Ru4NbC3N2 (R-3m)

This crystal was derived from Ti4NbC3N2 (R-3m; itself a constructed crystal) by replacing Ti by Ru.

How was it computed?
r2SCAN: meta-GGA DFT (VASP), gave the structure
PBEsol: plane-wave DFT (VASP), relaxed for itself

Computing times, on virtual CPUs of a shared Intel Xeon server
Method | k-points | One run
r2SCAN (VASP) | 12×12×12 | 3.2 min on 8 CPUs
PBEsol (VASP) | 12×12×12 | 2.9 min on 4 CPUs
One run is the wall time to compute the 10-atom cell from scratch, at fixed geometry with those k-points, plus any analysis of its bands, orbitals and charges, which differs between methods.

A machine-learned potential finds that this structure, once disturbed, distorts and gains at least 210 meV per atom. The formation energy's elemental references include diamond-cubic C. The density of states is a broadened average over interpolated bands, and can be 20% or more from the value at the Fermi level itself.

Where are the atoms?
The crystal is trigonal (R-3m). Its primitive cell in extended XYZ format, in Å:
10
Lattice="1.5815 2.7392 0 -1.5815 2.7392 0 0 -1.8261 11.9966" pbc="T T T"
C 0 1.826 5.998
C 0 0 10.589
C 0 3.652 1.408
N 0 0 3.822
N 0 3.652 8.175
Ru 0 0 7.002
Ru 0 3.652 4.994
Ru 0 1.826 2.189
Ru 0 1.826 9.808
Nb 0 0 0

What is known of its stability?
In r2SCAN it is unstable against its elements.

What does the calculation predict?
Property | r2SCAN | PBEsol
Formation energy (eV/atom) | 0.373 | 0.395
Volume per atom (Å³) | 10.39 | 10.16
Density of states at E_F (states/eV per atom) | 0.69 | 0.83

It has no band gap in r2SCAN, and the states at the Fermi level are mainly Ru d. The machine-learned potential SevenNet-0 has no result, as it relaxes the crystal to another structure.